Relaxed surfaces of TaO2F (P6/mmm)

Miller indices refer to the conventional cell with roughly a = 10.5 Å, c = 3.8 Å. A slab's termination, or an adsorbate's site, needn't be the most stable one. Unless it was free, the lattice is the bulk crystal's, which may come from another functional.

A (10-10) slab (24 F, 48 O and 24 Ta atoms), relaxed in r2SCAN:
96
Lattice="7.5578 0 0 0 10.6652 0 0 0 33.3727" pbc="T T F"
F 3.779 2.908 7.473
F 0 7.757 7.473
O 0 5.331 8.966
O 3.779 5.335 8.966
O 1.829 3.247 9.21
O 5.729 3.247 9.21
O 1.95 7.418 9.21
O 5.608 7.418 9.21
Ta 3.779 3.462 9.259
Ta 0 7.203 9.259
Ta 0 3.549 9.648
Ta 3.779 7.117 9.648
F 0 1.508 10.049
F 3.779 1.524 10.025
F 0 9.142 10.025
F 3.779 9.157 10.049
O 1.889 0 11.153
O 5.668 0 11.153
O 3.779 3.959 11.25
O 0 6.706 11.25
O 0 3.992 11.404
O 3.779 6.673 11.404
Ta 3.779 0.025 11.492
Ta 0 10.64 11.492
Ta 3.779 5.153 12.645
Ta 0 5.512 12.645
O 0 1.349 12.816
O 3.779 9.316 12.816
O 3.779 1.326 12.852
O 1.889 5.333 12.942
O 5.668 5.333 12.942
O 0 9.339 12.852
F 3.779 3.814 14.148
F 0 3.882 14.127
F 3.779 6.784 14.127
F 0 6.851 14.148
Ta 0 1.913 14.62
Ta 3.779 8.752 14.62
Ta 3.779 1.756 14.719
Ta 0 8.91 14.719
O 1.897 2.102 14.825
O 5.661 2.102 14.825
O 1.882 8.563 14.825
O 5.676 8.563 14.825
O 0 0.053 15.163
O 3.779 10.612 15.163
F 0 2.359 16.671
F 3.779 2.359 16.701
F 0 8.307 16.701
F 3.779 8.307 16.671
O 3.779 0.053 18.21
O 0 10.612 18.21
O 1.882 2.102 18.548
O 5.676 2.102 18.548
O 1.897 8.563 18.548
O 5.661 8.563 18.548
Ta 0 1.756 18.654
Ta 3.779 8.91 18.654
Ta 3.779 1.913 18.753
Ta 0 8.752 18.753
F 0 3.814 19.224
F 3.779 3.882 19.246
F 0 6.784 19.246
F 3.779 6.851 19.224
O 1.889 5.333 20.43
O 5.668 5.333 20.43
O 0 1.326 20.521
O 3.779 9.339 20.521
O 3.779 1.349 20.556
O 0 9.316 20.556
Ta 0 5.153 20.727
Ta 3.779 5.512 20.727
Ta 0 0.025 21.881
Ta 3.779 10.64 21.881
O 3.779 3.992 21.968
O 0 6.673 21.968
O 0 3.959 22.123
O 3.779 6.706 22.123
O 1.889 0 22.22
O 5.668 0 22.22
F 0 1.524 23.347
F 3.779 1.508 23.323
F 3.779 9.142 23.347
F 0 9.157 23.323
Ta 3.779 3.549 23.725
Ta 0 7.117 23.725
Ta 0 3.462 24.114
Ta 3.779 7.203 24.114
O 1.95 3.247 24.163
O 5.608 3.247 24.163
O 1.829 7.418 24.163
O 5.729 7.418 24.163
O 0 5.335 24.407
O 3.779 5.331 24.407
F 0 2.908 25.899
F 3.779 7.757 25.899

A (10-11) slab (36 F, 72 O and 36 Ta atoms), relaxed in r2SCAN:
144
Lattice="11.3149 0 0 1.2621 18.8129 0 0 0 25.3925" pbc="T T F"
F 6.535 6.11 6.645
F 3.624 11.448 6.619
O 4.029 1.775 7.65
O 10.002 11.74 7.576
O 7.44 3.803 7.865
O 2.223 13.46 7.879
F 11.053 16.223 7.935
F 8.322 0.192 7.965
Ta 6.257 5.317 8.312
F 4.678 6.841 8.272
F 3.25 9.487 8.263
Ta 2.821 11.617 8.296
O 6.811 13.393 8.318
O 9.78 7.432 8.371
O 0.337 3.885 8.51
Ta 1.029 14.747 8.535
O 4.752 17.089 8.47
Ta 7.862 2.114 8.555
O 4.919 4.147 8.846
O 1.105 11.158 8.817
Ta 9.2 17.043 9.041
Ta 2.904 7.577 9.096
O 1.13 8.132 9.141
O 2.393 5.794 9.232
Ta 10.555 11.664 9.203
O 8.768 15.279 9.199
O 6.29 1.756 9.304
Ta 4.307 2.323 9.262
O 11.159 13.634 9.254
O 7.495 17.647 9.266
F 10.092 9.808 9.733
F 2.508 2.949 9.807
O 7.048 5.987 9.772
Ta 10.649 7.715 9.833
O 3.825 11.893 9.758
Ta 7.367 13.958 9.847
O 8.957 2.433 9.9
Ta 1.047 4.54 9.945
O 1.866 15.499 9.896
F 3.944 0.466 10.035
F 8.808 12.391 9.961
Ta 5.629 17.209 9.951
O 6.211 15.421 10.219
O 11.199 5.975 10.354
O 10.053 17.466 10.543
O 3.577 7.978 10.687
F 6.128 12.698 10.932
F 8.925 7.487 11.016
F 11.181 3.265 11.145
F 3.899 16.845 11.062
O 11.18 11.924 11.29
O 4.776 2.635 11.351
O 3.774 14.114 11.583
O 8.851 4.737 11.713
F 6.059 7.602 11.695
F 4.672 10.231 11.748
F 9.752 0.847 11.793
O 11.388 8.509 11.763
Ta 4.277 12.289 11.827
O 8.301 14.205 11.818
O 2.071 4.67 11.891
Ta 7.583 6.158 11.865
Ta 2.551 15.52 11.939
F 12.416 17.056 11.853
Ta 9.328 2.918 11.978
O 6.292 17.821 11.953
O 7.494 2.48 12.28
O 6.23 4.876 12.281
O 2.488 11.884 12.348
O 1.197 14.244 12.349
Ta 4.31 8.324 12.627
Ta 10.615 17.799 12.63
Ta 5.765 3.105 12.766
Ta 12.037 12.444 12.763
O 10.14 15.999 13.044
O 8.849 18.359 13.044
O 3.844 6.553 13.111
O 2.581 8.95 13.113
Ta 0.747 8.511 13.415
O 5.045 12.421 13.44
Ta 2.492 5.272 13.528
O 8.004 6.76 13.501
F 10.235 13.186 13.54
Ta 8.785 14.722 13.454
F 5.403 1.199 13.645
O 10.001 2.921 13.63
F 11.638 10.582 13.6
O 3.036 16.037 13.574
Ta 7.06 17.953 13.565
F 4.015 3.828 13.697
O 1.224 6.692 13.68
O 7.562 16.129 13.809
O 5.299 8.794 14.042
O 11.471 18.319 14.103
F 10.209 8.165 14.247
F 7.437 13.397 14.33
F 1.149 3.943 14.376
F 5.209 17.544 14.46
O 6.498 3.451 14.705
O 1.283 12.777 14.849
O 10.191 5.455 15.039
O 5.126 14.821 15.174
Ta 9.028 6.89 15.448
F 6.131 10.964 15.358
Ta 5.708 13.033 15.441
F 2.529 17.852 15.431
O 1.117 8.997 15.492
O 9.47 14.743 15.496
Ta 3.97 16.284 15.545
Ta 10.741 3.714 15.559
O 3.026 5.443 15.62
F 7.566 8.48 15.585
O 7.511 18.35 15.635
F 11.297 1.622 15.659
Ta 5.768 9.106 16.131
O 3.785 9.673 16.089
O 3.842 12.596 16.126
O 11.492 16.608 16.138
O 7.681 5.635 16.161
O 2.568 14.964 16.193
Ta 12.096 18.578 16.189
O 8.945 3.298 16.252
Ta 7.171 3.853 16.296
Ta 2.137 13.2 16.352
O 5.156 7.282 16.547
O 8.97 0.272 16.576
Ta 2.212 9.315 16.837
O 9.738 7.545 16.883
O 6.585 13.153 16.923
Ta 10.307 15.496 16.858
O 0.295 3.998 17.022
F 6.824 1.943 17.13
F 5.397 4.589 17.12
Ta 3.817 6.113 17.081
O 4.526 16.85 17.074
Ta 8.515 18.625 17.096
F 1.753 11.238 17.427
O 2.635 7.627 17.528
F 11.599 14.019 17.457
O 9.113 16.783 17.514
O 6.046 9.654 17.743
O 1.335 18.502 17.816
F 3.54 5.32 18.748
F 7.713 18.795 18.773

A (20-21) slab (24 F, 48 O and 24 Ta atoms), relaxed in r2SCAN with the first 36 atoms held:
96
Lattice="10.6652 0 0 5.3326 11.9344 0 0 0 26.5983" pbc="T T F"
O 5.333 1.209 11.343
O 5.333 10.254 11.266
Ta 3.499 0.83 11.654
Ta 7.166 0.83 11.654
F 9.177 6.781 11.667
F 12.153 6.781 11.667
F 1.488 0.399 12.007
F 9.177 0.399 12.007
Ta 3.499 6.35 12.02
Ta 7.166 6.35 12.02
O 5.333 5.97 12.33
O 10.665 8.859 12.408
O 9.324 11.345 12.815
O 12.007 11.345 12.815
Ta 5.333 11.201 12.933
O 3.219 2.151 13.014
O 7.446 2.151 13.014
F 2.976 4.786 13.299
F 7.689 4.786 13.299
O 7.446 7.421 13.585
O 13.884 7.421 13.585
Ta 10.665 10.306 13.665
O 6.674 10.161 13.784
O 14.656 10.161 13.784
O 10.665 0.713 14.191
O 5.333 3.602 14.268
Ta 3.499 3.223 14.578
Ta 7.166 3.223 14.578
F 9.177 9.174 14.592
F 12.153 9.174 14.592
F 1.488 2.792 14.931
F 9.177 2.792 14.931
Ta 7.166 8.743 14.944
Ta 14.164 8.743 14.944
O 5.333 8.363 15.255
O 10.665 11.252 15.332
F 12.83 10.511 7.025
F 8.444 10.354 7.051
O 3.624 2.432 7.983
O 7.071 2.469 7.953
O 8.938 4.519 8.431
O 12.403 4.497 8.418
O 10.745 10.742 8.603
O 5.334 4.491 8.804
Ta 8.979 10.4 8.829
F 6.803 9.631 8.92
O 14.538 9.588 8.896
Ta 12.752 10.296 8.868
Ta 3.503 3.833 8.994
Ta 7.171 3.846 8.997
F 10.657 2.538 9.136
Ta 10.671 4.437 9.207
O 10.674 6.371 9.54
O 9.312 8.838 9.805
O 12.029 8.835 9.822
O 8.471 11.732 10.028
O 12.924 11.715 10.045
Ta 5.29 8.905 10.062
F 7.561 2.468 10.444
F 3.095 2.491 10.464
O 7.419 5.047 10.714
O 3.258 5.08 10.685
Ta 10.673 7.823 10.72
O 6.631 7.748 10.788
O 4.002 7.806 10.865
F 10.681 4.213 11.048
F 10.649 5.359 15.55
O 6.663 1.767 15.734
O 4.034 1.825 15.81
Ta 10.658 1.75 15.879
O 3.246 4.525 15.884
O 7.407 4.493 15.914
F 7.57 7.081 16.134
F 13.769 7.104 16.154
Ta 5.375 0.668 16.536
O 7.527 9.774 16.571
O 13.739 9.792 16.553
O 1.354 0.735 16.794
O 9.302 0.738 16.776
O 10.657 3.201 17.058
Ta 10.66 5.136 17.391
F 10.674 7.034 17.462
Ta 3.494 5.727 17.601
Ta 7.162 5.739 17.604
Ta 13.911 11.21 17.73
F 9.195 11.876 17.679
O 12.125 11.919 17.703
O 5.331 5.081 17.794
Ta 7.019 11.107 17.769
O 5.253 10.764 17.996
O 8.927 5.075 18.18
O 12.393 5.053 18.167
O 3.594 7.103 18.645
O 7.041 7.14 18.616
F 7.554 11.153 19.547
F 13.833 10.996 19.573
